Relaxed structures from a DFT study of a regular Si-Si bond near the interface of nitrided SiO2 on Si(001)

They can include metastable forms and reference structures, such as a clean host or a free molecule. Learned potentials proposed many of the starting structures, and made any amorphous part.

A reaction's end (H7N9O80Si169), relaxed in r2SCAN:
265
Lattice="12.1738 0 0 0 12.1738 0 0.1774 0.0424 29.7856" pbc="T T T"
O 0.749 5.768 0.13
O 4.861 9.852 0.165
O 7.213 2.596 0.297
Si 10.696 11.727 0.333
Si 1.611 0.292 0.368
Si 8.762 3.054 0.548
Si 4.038 5.389 0.547
O 1.302 3.409 0.629
Si 10.774 7.882 0.595
Si 6.359 10.371 0.607
Si 5.781 1.916 0.659
Si 8.492 6.998 0.723
Si 3.418 9.281 0.723
Si 0.08 6.341 1.557
Si 9.792 1.268 1.729
Si 1.414 2.215 1.744
Si 10.945 9.88 1.805
Si 4.856 3.669 1.896
Si 8.614 4.968 1.881
Si 3.761 7.294 1.874
Si 7.349 8.649 1.895
Si 6.104 0.043 1.998
Si 2.419 10.941 1.963
Si 11.643 1.853 3.095
Si 10.562 5.446 3.086
Si 1.841 6.763 3.121
Si 8.027 0.627 3.212
Si 3.08 2.98 3.247
Si 6.738 4.332 3.192
Si 5.56 7.927 3.24
Si 9.164 9.294 3.237
Si 0.595 10.311 3.243
Si 4.24 11.652 3.296
Si 9.856 7.337 4.435
Si 0.037 0.038 4.524
Si 7.38 2.485 4.529
Si 11.057 3.657 4.52
Si 2.432 4.893 4.484
Si 6.15 6.115 4.596
Si 1.253 8.516 4.582
Si 4.898 9.771 4.564
Si 3.703 1.258 4.685
Si 8.579 11.039 4.652
Si 1.837 0.634 5.949
Si 5.576 1.876 5.947
Si 9.207 3.091 5.885
Si 0.663 4.288 5.91
Si 4.271 5.503 5.88
Si 8.029 6.734 5.862
Si 11.597 7.932 5.909
Si 3.086 9.148 5.923
Si 6.722 10.395 5.933
Si 10.429 11.627 5.952
Si 7.379 8.55 7.243
Si 6.141 0.039 7.303
Si 9.805 1.281 7.281
Si 1.264 2.48 7.292
Si 4.919 3.707 7.276
Si 8.601 4.92 7.256
Si 12.211 6.116 7.265
Si 3.693 7.319 7.274
Si 11.021 9.769 7.277
Si 2.473 10.972 7.282
Si 7.985 0.644 8.633
Si 3.097 3.083 8.644
Si 6.755 4.334 8.621
Si 10.405 5.527 8.641
Si 1.857 6.728 8.63
Si 5.546 7.936 8.607
Si 9.184 9.171 8.626
Si 4.3 11.597 8.638
Si 11.617 1.884 8.653
Si 0.667 10.36 8.651
Si 12.232 0.032 9.98
Si 3.686 1.245 9.994
Si 7.367 2.484 9.957
Si 11.025 3.718 10.001
Si 2.486 4.923 10
Si 6.155 6.151 10.015
Si 9.786 7.354 10.003
Si 1.261 8.536 10.02
Si 4.922 9.757 9.98
Si 8.584 10.989 9.994
Si 5.537 1.862 11.299
Si 9.187 3.111 11.318
Si 6.747 10.375 11.339
Si 10.421 11.593 11.34
Si 1.865 0.626 11.367
Si 0.678 4.297 11.375
Si 4.3 5.578 11.36
Si 7.977 6.764 11.397
Si 11.596 7.954 11.383
Si 3.101 9.142 11.361
Si 9.825 1.283 12.632
Si 4.925 3.708 12.613
Si 6.12 0.035 12.663
Si 1.286 2.457 12.732
Si 8.578 4.901 12.722
Si 12.223 6.121 12.726
Si 2.454 10.947 12.716
Si 3.719 7.384 12.807
Si 7.365 8.599 12.768
Si 10.994 9.79 12.751
Si 7.982 0.707 13.925
Si 3.181 3.061 14.009
Si 6.684 4.337 14.011
Si 4.287 11.571 14.026
Si 11.617 1.815 14.07
Si 10.421 5.457 14.089
Si 1.84 6.745 14.12
Si 9.175 9.259 14.147
Si 0.65 10.328 14.132
Si 5.568 8.018 14.188
Si 7.257 2.495 15.287
Si 2.521 4.856 15.346
Si 3.767 1.229 15.369
Si 9.801 7.314 15.366
Si 8.622 11.228 15.435
Si 11.043 3.631 15.48
Si 6.146 6.082 15.47
Si 12.249 12.167 15.468
Si 1.2 8.519 15.579
Si 4.973 9.913 15.553
Si 5.743 1.306 16.633
H 9.243 1.298 16.575
Si 9.137 2.834 16.584
Si 1.874 0.903 16.703
Si 0.895 3.866 16.696
Si 4.164 5.828 16.715
Si 7.936 6.968 16.699
Si 6.636 11.243 16.719
Si 3.199 8.901 16.798
Si 11.415 8.027 16.887
H 10.848 9.397 16.925
Si 10.397 12.08 16.93
O 3.711 7.366 17.029
O 7.254 8.478 17.012
O 1.465 2.417 17.222
O 11.063 1.212 17.825
H 5.552 1.895 17.986
O 0.746 4.868 17.97
O 2.282 12.132 17.99
O 8.846 3.365 18.12
O 4.226 5.163 18.21
N 9.92 11.06 18.288
N 3.011 9.482 18.447
O 0.403 10.405 18.439
N 7.133 10.773 18.395
Si 7.024 9.058 18.524
H 11.253 1.029 18.755
Si 1.946 10.779 18.821
Si 8.407 6.623 18.993
O 5.553 8.66 19.029
Si 8.467 11.58 19.108
O 8.289 1.049 19.198
Si 11.202 7.396 19.258
Si 11.191 10.444 19.28
O 8.109 8.21 19.416
Si 8.355 2.655 19.502
O 7.172 5.717 19.498
Si 0.853 5.165 19.552
N 9.951 6.143 19.648
Si 4.057 8.708 19.61
Si 3.808 5.565 19.732
O 0.433 6.727 19.762
O 6.877 3.177 19.974
O 3.676 7.166 19.954
O 2.354 4.921 20.09
N 10.98 8.918 20.123
O 11.886 4.271 20.278
O 1.971 11.037 20.416
O 11.299 11.653 20.396
Si 6.547 4.668 20.549
Si 10.366 4.739 20.677
O 4.954 4.902 20.669
O 8.708 11.139 20.659
N 9.397 3.239 20.776
O 4.041 9.598 20.972
Si 10.056 11.624 21.451
Si 2.919 10.565 21.638
O 7.341 4.984 21.933
Si 10.738 8.94 21.851
O 9.834 0.856 22.119
O 10.488 5.301 22.214
Si 9.309 2.363 22.307
O 9.43 8.119 22.307
O 3.481 11.928 22.296
O 10.474 10.44 22.442
O 12.04 8.421 22.661
O 2.155 9.7 22.756
O 7.842 2.216 23.024
O 5.844 0.484 23.092
O 10.377 2.985 23.332
Si 7.028 5.629 23.382
Si 10.986 4.465 23.516
O 5.432 5.491 23.457
O 7.385 7.202 23.55
Si 4.302 0.305 23.56
O 0.42 4.417 23.594
Si 0.966 9.094 23.645
Si 8.704 8.132 23.766
Si 6.985 1.213 23.988
O 2.885 5.241 24.009
O 3.851 1.763 24.147
O 8.376 9.632 24.315
O 7.781 4.77 24.533
O 7.926 0.064 24.573
Si 4.364 5.419 24.636
O 1.48 7.918 24.625
O 0.385 10.27 24.578
Si 1.56 4.631 24.709
H 9.581 7.485 24.734
O 4.132 11.387 24.745
O 10.367 5.029 24.894
O 10.291 11.425 25.081
O 6.182 1.95 25.232
Si 8.733 10.98 25.159
Si 4.623 2.449 25.431
O 1.874 3.286 25.542
O 4.651 4.071 25.49
O 4.528 6.778 25.497
Si 8.972 4.635 25.63
Si 11.669 10.915 25.747
O 1.065 5.639 25.848
O 5.353 9.384 25.885
Si 0.905 7.216 25.967
Si 4.343 10.64 26.145
O 9.05 3.137 26.241
O 11.508 7.462 26.212
Si 5.267 7.856 26.459
O 0.354 12.065 26.484
O 2.967 9.979 26.714
O 8.365 10.755 26.714
O 8.722 5.651 26.841
O 6.75 7.364 26.788
N 3.766 2.036 26.891
O 11.27 9.891 26.925
Si 2.287 2.932 27.071
O 4.839 11.735 27.25
O 1.706 7.736 27.257
O 9.224 8.197 27.26
Si 10.821 8.408 27.324
O 10.792 1.49 27.472
Si 8.155 7.008 27.481
Si 9.388 2.267 27.576
O 1.148 2.03 27.737
Si 2.868 8.717 27.739
Si 12.24 0.851 27.761
N 8.226 1.05 27.842
H 7.26 1.346 27.777
O 4.303 7.946 27.763
Si 4.204 0.84 28.044
O 2.343 4.25 28.039
Si 8.438 11.552 28.122
O 9.53 3.318 28.822
O 11.358 8.08 28.798
O 9.857 11.334 28.899
O 2.94 0.414 28.967
O 5.343 1.476 29.002
O 7.287 10.861 29.023
O 7.938 6.786 29.053
H 5.126 5.631 29.174
O 2.56 9.178 29.242
N 0.208 0.112 29.342
Si 2.097 4.704 29.596

A reaction's end (H7N9O80Si169), relaxed in HSE06:
265
Lattice="12.1738 0 0 0 12.1738 0 0.1774 0.0424 29.7856" pbc="T T T"
O 0.738 5.749 0.16
O 4.876 9.832 0.185
O 7.217 2.586 0.334
Si 10.701 11.728 0.344
Si 1.613 0.292 0.379
Si 8.764 3.044 0.575
Si 4.023 5.373 0.577
Si 10.769 7.878 0.617
Si 6.368 10.361 0.625
Si 5.782 1.911 0.681
O 1.289 3.395 0.664
Si 8.498 6.986 0.75
Si 3.426 9.27 0.73
Si 0.072 6.334 1.578
Si 9.795 1.258 1.751
Si 1.411 2.2 1.772
Si 10.944 9.879 1.819
Si 4.857 3.658 1.921
Si 8.614 4.957 1.907
Si 3.756 7.285 1.892
Si 7.352 8.638 1.915
Si 6.103 0.032 2.016
Si 2.422 10.93 1.967
Si 11.643 1.838 3.119
Si 10.562 5.438 3.105
Si 1.839 6.754 3.138
Si 8.028 0.612 3.228
Si 6.739 4.319 3.213
Si 3.082 2.964 3.267
Si 5.56 7.914 3.253
Si 9.168 9.284 3.253
Si 0.599 10.3 3.252
Si 4.238 11.638 3.308
Si 0.039 0.021 4.539
Si 7.382 2.471 4.543
Si 11.059 3.647 4.535
Si 2.433 4.881 4.495
Si 9.859 7.327 4.451
Si 6.15 6.103 4.611
Si 1.254 8.506 4.596
Si 4.9 9.757 4.575
Si 3.703 1.24 4.701
Si 8.58 11.024 4.669
Si 9.21 3.078 5.898
Si 0.666 4.275 5.922
Si 4.272 5.486 5.888
Si 8.03 6.721 5.874
Si 11.603 7.917 5.925
Si 3.09 9.132 5.933
Si 6.724 10.377 5.945
Si 1.839 0.617 5.962
Si 5.578 1.858 5.956
Si 10.433 11.61 5.966
Si 6.145 0.021 7.311
Si 9.809 1.267 7.29
Si 1.265 2.467 7.298
Si 4.92 3.689 7.281
Si 8.605 4.908 7.266
Si 0.049 6.1 7.281
Si 3.695 7.3 7.281
Si 7.378 8.532 7.257
Si 11.024 9.751 7.29
Si 2.476 10.954 7.291
Si 7.989 0.627 8.638
Si 3.098 3.068 8.649
Si 6.756 4.313 8.622
Si 1.873 6.705 8.649
Si 5.542 7.912 8.618
Si 9.187 9.148 8.635
Si 4.305 11.58 8.641
Si 11.622 1.868 8.659
Si 10.412 5.514 8.65
Si 0.673 10.335 8.659
Si 3.69 1.231 9.988
Si 7.373 2.469 9.959
Si 11.034 3.704 10.005
Si 2.51 4.901 10.024
Si 6.156 6.122 10.02
Si 9.791 7.335 10.018
Si 1.264 8.511 10.033
Si 4.907 9.735 9.981
Si 8.586 10.967 9.993
Si 0.068 12.186 9.977
Si 5.536 1.853 11.291
Si 9.196 3.095 11.318
Si 6.74 10.342 11.32
Si 10.43 11.568 11.328
Si 1.876 0.606 11.36
Si 0.686 4.288 11.379
Si 4.33 5.542 11.399
Si 7.979 6.719 11.396
Si 11.603 7.932 11.402
Si 3.091 9.13 11.38
Si 9.845 1.259 12.609
Si 6.096 12.18 12.618
Si 1.317 2.446 12.708
Si 4.991 3.675 12.67
Si 8.595 4.872 12.743
Si 7.347 8.554 12.736
Si 2.427 10.94 12.739
Si 12.218 6.095 12.75
Si 3.718 7.365 12.812
Si 11.006 9.78 12.755
Si 7.971 0.656 13.84
Si 11.65 1.818 14.028
Si 3.196 3.054 14.009
Si 4.285 11.55 14.011
Si 6.777 4.245 14.102
Si 10.424 5.412 14.128
Si 1.833 6.752 14.123
Si 9.167 9.185 14.087
Si 5.573 7.978 14.184
Si 0.615 10.369 14.191
Si 7.428 2.355 15.341
Si 2.533 4.865 15.333
Si 8.546 11.133 15.296
Si 3.772 1.21 15.353
Si 9.79 7.293 15.365
Si 12.189 0.069 15.526
Si 11.053 3.556 15.492
Si 6.168 6.047 15.48
Si 4.967 9.882 15.533
Si 1.185 8.533 15.586
Si 5.77 1.272 16.591
Si 1.886 0.923 16.716
Si 9.37 2.406 16.678
Si 0.91 3.876 16.672
Si 4.172 5.832 16.706
Si 7.928 6.977 16.709
Si 6.63 11.217 16.667
Si 10.118 12.192 16.691
Si 3.192 8.901 16.793
Si 11.378 8.082 16.871
H 10.795 9.452 16.937
O 3.716 7.37 17.008
O 7.236 8.483 17.006
O 1.523 2.449 17.204
H 5.586 1.83 17.957
O 0.732 4.876 17.95
O 2.318 12.154 17.992
O 8.945 3.239 18.071
O 4.219 5.176 18.203
N 9.963 11.335 18.234
N 7.188 10.8 18.333
N 3.011 9.496 18.437
O 0.416 10.463 18.393
Si 7.036 9.1 18.507
Si 1.957 10.803 18.81
O 11.424 1.814 18.915
Si 8.401 6.678 19.002
O 5.565 8.745 19.034
Si 8.47 11.668 19.073
Si 11.177 7.46 19.223
Si 11.183 10.546 19.189
O 8.195 1.092 19.273
H 11.713 2.596 19.395
O 8.121 8.267 19.399
H 11.539 1.083 19.534
Si 8.374 2.696 19.485
Si 0.843 5.231 19.516
O 7.154 5.814 19.534
Si 4.067 8.744 19.603
Si 3.808 5.597 19.718
N 9.943 6.202 19.657
O 0.413 6.786 19.71
O 6.899 3.268 19.9
O 3.709 7.198 19.933
N 10.946 9.003 20.045
O 2.337 4.99 20.069
O 11.873 4.336 20.257
O 1.976 11.054 20.406
O 11.332 11.664 20.393
Si 6.542 4.718 20.538
O 8.745 11.147 20.592
Si 10.352 4.805 20.689
O 4.945 4.925 20.658
N 9.377 3.317 20.783
O 4.03 9.616 20.974
Si 10.059 11.66 21.412
Si 2.909 10.58 21.637
Si 10.716 9.009 21.783
O 7.321 4.992 21.937
O 9.834 0.907 22.039
O 10.511 5.333 22.23
Si 9.301 2.402 22.287
O 9.416 8.181 22.255
O 3.47 11.935 22.309
O 10.449 10.489 22.419
O 12.024 8.486 22.579
O 2.142 9.718 22.754
O 7.849 2.218 23.02
O 5.835 0.506 23.078
O 10.38 3.001 23.313
Si 7.034 5.642 23.386
Si 10.987 4.476 23.526
O 5.438 5.533 23.468
O 7.428 7.204 23.547
Si 4.303 0.308 23.565
O 0.419 4.425 23.623
Si 0.926 9.12 23.611
Si 8.729 8.161 23.732
Si 6.98 1.222 23.978
O 2.89 5.25 24.012
O 3.842 1.755 24.164
O 8.371 9.64 24.317
O 7.777 4.77 24.532
O 7.906 0.064 24.567
Si 4.368 5.431 24.639
O 1.392 7.925 24.591
O 0.352 10.289 24.555
Si 1.57 4.646 24.724
H 9.652 7.531 24.669
O 4.168 11.385 24.747
O 10.352 5.023 24.9
O 10.27 11.435 25.089
O 6.178 1.956 25.22
Si 8.715 10.988 25.164
Si 4.622 2.454 25.434
O 4.657 4.074 25.475
O 4.527 6.781 25.511
O 1.887 3.308 25.56
Si 8.959 4.634 25.638
Si 11.645 10.911 25.741
O 1.094 5.664 25.858
O 5.353 9.384 25.915
Si 0.877 7.234 25.96
O 11.482 7.422 26.245
Si 4.355 10.652 26.157
O 9.046 3.146 26.267
Si 5.254 7.857 26.48
O 0.324 12.046 26.5
O 2.976 10.006 26.725
O 8.353 10.774 26.721
O 8.694 5.652 26.84
O 6.724 7.358 26.841
N 3.778 2.054 26.905
O 11.25 9.862 26.895
Si 2.29 2.934 27.085
O 1.676 7.8 27.228
O 9.203 8.188 27.262
Si 10.799 8.392 27.333
O 4.837 11.754 27.258
O 10.798 1.509 27.49
Si 8.14 7 27.503
Si 9.391 2.275 27.598
O 1.156 2.009 27.72
Si 2.855 8.74 27.738
Si 12.235 0.846 27.769
H 7.269 1.352 27.806
O 4.271 7.942 27.765
N 8.233 1.054 27.865
Si 4.207 0.856 28.058
O 2.329 4.232 28.075
Si 8.444 11.556 28.137
O 11.324 8.094 28.816
O 9.527 3.314 28.85
O 9.867 11.342 28.905
O 2.947 0.436 28.987
O 5.344 1.485 29.021
O 7.959 6.77 29.076
O 7.308 10.86 29.052
H 5.101 5.619 29.2
O 2.567 9.184 29.249
N 0.211 0.118 29.354
Si 2.083 4.685 29.63

A reaction's end (H7N9O80Si169), relaxed in HSE06:
265
Lattice="12.1738 0 0 0 12.1738 0 0.1774 0.0424 29.7856" pbc="T T T"
O 0.74 5.753 0.159
O 4.876 9.84 0.187
O 7.214 2.594 0.329
Si 10.7 11.738 0.345
Si 1.611 0.299 0.379
Si 8.761 3.053 0.57
Si 4.025 5.383 0.574
Si 10.773 7.883 0.618
Si 6.367 10.37 0.626
Si 5.78 1.917 0.676
O 1.297 3.399 0.656
Si 8.5 6.993 0.747
Si 3.429 9.276 0.734
Si 0.075 6.339 1.577
Si 9.793 1.269 1.748
Si 1.412 2.209 1.77
Si 10.944 9.887 1.817
Si 4.856 3.667 1.916
Si 8.614 4.965 1.905
Si 3.758 7.292 1.894
Si 7.351 8.645 1.91
Si 6.102 0.042 2.014
Si 2.422 10.938 1.967
Si 11.642 1.851 3.114
Si 10.563 5.446 3.102
Si 1.839 6.763 3.138
Si 8.027 0.625 3.224
Si 6.737 4.33 3.209
Si 9.165 9.295 3.247
Si 3.082 2.977 3.265
Si 5.561 7.924 3.252
Si 0.598 10.311 3.25
Si 4.237 11.651 3.306
Si 9.856 7.338 4.442
Si 0.039 0.034 4.534
Si 7.38 2.482 4.539
Si 11.059 3.657 4.533
Si 2.433 4.892 4.495
Si 6.15 6.114 4.608
Si 1.252 8.517 4.592
Si 4.898 9.77 4.571
Si 3.703 1.254 4.699
Si 8.579 11.037 4.662
Si 9.208 3.09 5.893
Si 0.666 4.286 5.919
Si 4.271 5.501 5.887
Si 8.031 6.733 5.867
Si 11.596 7.933 5.915
Si 3.087 9.146 5.929
Si 6.722 10.394 5.939
Si 1.837 0.631 5.957
Si 5.578 1.874 5.955
Si 10.43 11.625 5.959
Si 7.38 8.548 7.245
Si 6.143 0.037 7.308
Si 9.807 1.28 7.284
Si 1.266 2.478 7.297
Si 4.92 3.705 7.28
Si 8.602 4.919 7.259
Si 12.212 6.115 7.267
Si 3.693 7.317 7.278
Si 11.021 9.768 7.281
Si 2.475 10.969 7.286
Si 7.987 0.643 8.633
Si 3.099 3.081 8.646
Si 6.756 4.333 8.622
Si 10.406 5.526 8.641
Si 1.857 6.726 8.63
Si 5.548 7.934 8.606
Si 9.184 9.169 8.626
Si 4.302 11.594 8.639
Si 11.619 1.882 8.655
Si 0.668 10.356 8.652
Si 0.062 0.029 9.977
Si 3.689 1.242 9.993
Si 7.369 2.483 9.954
Si 11.028 3.717 9.999
Si 2.484 4.921 9.997
Si 6.156 6.15 10.014
Si 9.786 7.351 9.999
Si 1.262 8.532 10.018
Si 4.926 9.754 9.976
Si 8.586 10.987 9.991
Si 5.541 1.859 11.294
Si 9.189 3.111 11.312
Si 6.749 10.374 11.333
Si 10.424 11.588 11.333
Si 1.869 0.622 11.362
Si 0.679 4.294 11.373
Si 4.299 5.578 11.353
Si 7.979 6.762 11.392
Si 11.597 7.948 11.377
Si 3.105 9.136 11.353
Si 9.829 1.28 12.617
Si 4.925 3.707 12.601
Si 6.126 0.033 12.656
Si 1.289 2.452 12.725
Si 8.58 4.901 12.716
Si 12.221 6.118 12.723
Si 10.998 9.784 12.74
Si 2.462 10.941 12.702
Si 3.72 7.381 12.8
Si 7.368 8.599 12.758
Si 7.988 0.714 13.913
Si 3.185 3.058 13.999
Si 6.681 4.342 13.994
Si 4.292 11.566 14.012
Si 11.62 1.805 14.055
Si 10.419 5.451 14.087
Si 1.84 6.741 14.111
Si 9.179 9.257 14.134
Si 0.66 10.315 14.113
Si 5.572 8.018 14.175
Si 7.258 2.502 15.266
Si 2.52 4.851 15.333
Si 3.772 1.222 15.352
Si 9.799 7.316 15.359
Si 8.632 11.23 15.414
Si 12.264 12.153 15.442
Si 11.039 3.612 15.465
Si 6.148 6.085 15.454
Si 4.98 9.91 15.539
Si 1.205 8.515 15.57
Si 5.753 1.296 16.604
H 9.185 1.288 16.559
Si 9.133 2.813 16.572
Si 1.88 0.894 16.683
Si 0.892 3.852 16.676
Si 4.165 5.83 16.695
Si 7.932 6.971 16.692
Si 6.649 11.237 16.694
Si 3.206 8.903 16.788
Si 11.412 8.041 16.874
H 10.854 9.415 16.902
Si 10.411 12.045 16.894
O 3.716 7.368 17.003
O 7.239 8.474 17.005
O 1.464 2.404 17.194
O 11.049 1.206 17.752
H 5.56 1.881 17.957
O 0.737 4.847 17.951
O 2.281 12.123 17.971
O 8.846 3.36 18.104
O 4.228 5.167 18.187
N 9.935 11.06 18.271
N 3.02 9.482 18.436
O 0.414 10.391 18.44
N 7.151 10.777 18.368
Si 7.027 9.065 18.514
H 11.232 1.049 18.684
Si 1.955 10.778 18.813
Si 8.408 6.626 18.985
O 5.559 8.692 19.036
Si 8.48 11.587 19.084
O 8.301 1.054 19.186
Si 11.198 7.398 19.244
Si 11.198 10.439 19.27
O 8.107 8.21 19.4
Si 8.358 2.658 19.488
Si 0.851 5.164 19.526
O 7.186 5.714 19.5
N 9.953 6.148 19.636
Si 4.06 8.711 19.605
Si 3.811 5.566 19.708
O 0.432 6.725 19.725
O 3.691 7.166 19.931
O 6.881 3.178 19.961
O 2.354 4.931 20.059
N 10.978 8.916 20.113
O 11.886 4.278 20.261
O 1.99 11.048 20.405
O 11.308 11.651 20.377
Si 6.548 4.666 20.54
O 4.955 4.899 20.643
O 8.719 11.144 20.631
Si 10.37 4.743 20.666
N 9.395 3.249 20.764
O 4.026 9.583 20.976
Si 10.063 11.63 21.425
Si 2.915 10.562 21.637
Si 10.73 8.951 21.84
O 7.323 4.977 21.933
O 9.844 0.866 22.082
O 10.501 5.293 22.205
Si 9.313 2.364 22.291
O 9.422 8.139 22.305
O 3.485 11.913 22.307
O 10.469 10.452 22.422
O 12.028 8.439 22.655
O 2.134 9.709 22.751
O 7.854 2.201 23.017
O 5.84 0.488 23.086
O 10.382 2.981 23.315
Si 7.022 5.63 23.379
Si 10.985 4.46 23.511
O 5.426 5.509 23.454
O 7.394 7.198 23.544
Si 4.306 0.293 23.567
O 0.416 4.418 23.616
Si 0.947 9.109 23.644
Si 8.701 8.14 23.764
Si 6.983 1.212 23.981
O 2.882 5.255 24.019
O 3.844 1.742 24.161
O 8.362 9.632 24.327
O 7.768 4.769 24.532
O 7.912 0.059 24.576
Si 4.365 5.423 24.636
O 1.446 7.933 24.63
O 0.371 10.285 24.578
Si 1.562 4.642 24.722
H 9.588 7.499 24.727
O 4.159 11.374 24.751
O 10.346 5.02 24.88
O 10.274 11.416 25.088
O 6.178 1.951 25.218
Si 8.717 10.98 25.17
Si 4.621 2.446 25.43
O 4.652 4.066 25.471
O 4.544 6.771 25.508
O 1.886 3.305 25.558
Si 8.958 4.636 25.628
Si 11.652 10.912 25.752
O 1.073 5.655 25.856
O 5.353 9.38 25.916
Si 0.892 7.228 25.975
O 11.496 7.445 26.239
Si 4.35 10.641 26.161
O 9.045 3.149 26.261
Si 5.263 7.851 26.479
O 0.324 12.059 26.501
O 2.975 9.986 26.728
O 8.357 10.772 26.728
O 8.707 5.657 26.831
O 6.738 7.363 26.837
N 3.776 2.05 26.901
O 11.26 9.875 26.918
Si 2.292 2.937 27.083
O 1.689 7.765 27.258
O 9.215 8.192 27.271
Si 10.81 8.4 27.339
O 4.829 11.747 27.261
O 10.797 1.518 27.492
Si 8.152 7.002 27.5
Si 9.389 2.282 27.594
O 1.155 2.019 27.726
Si 2.863 8.724 27.747
Si 12.234 0.856 27.771
H 7.268 1.356 27.795
O 4.283 7.932 27.767
N 8.232 1.06 27.86
Si 4.204 0.854 28.057
O 2.336 4.239 28.069
Si 8.443 11.563 28.138
O 9.522 3.324 28.845
O 11.336 8.089 28.819
O 9.865 11.351 28.909
O 2.944 0.439 28.987
O 5.342 1.485 29.018
O 7.966 6.767 29.072
O 7.305 10.871 29.053
H 5.108 5.63 29.201
O 2.574 9.179 29.253
N 0.209 0.126 29.355
Si 2.087 4.693 29.624
